Relaxed crystal structures

HgInSbTe (R3m), relaxed in r2SCAN+rVV10:
{"group": "R3m", "cell": {"a": 4.611, "c": 22.652}, "sites": [["Hg", "3a", 0, 0, 0], ["In", "3a", 0, 0, 0.4941], ["Sb", "3a", 0, 0, 0.1213], ["Te", "3a", 0, 0, 0.619]]}

AgIn3Sb2Te2 (Cmm2), relaxed in r2SCAN+rVV10:
{"group": "Cmm2", "cell": {"a": 9.19, "b": 9.243, "c": 6.432}, "sites": [["Ag", "2a", 0, 0, 0], ["In", "2b", 0, 0.5, -0.0626], ["In", "4c", 0.25, 0.25, 0.4935], ["Te", "4d", 0.2555, 0, 0.2243], ["Sb", "4e", 0, 0.2304, 0.7402]]}
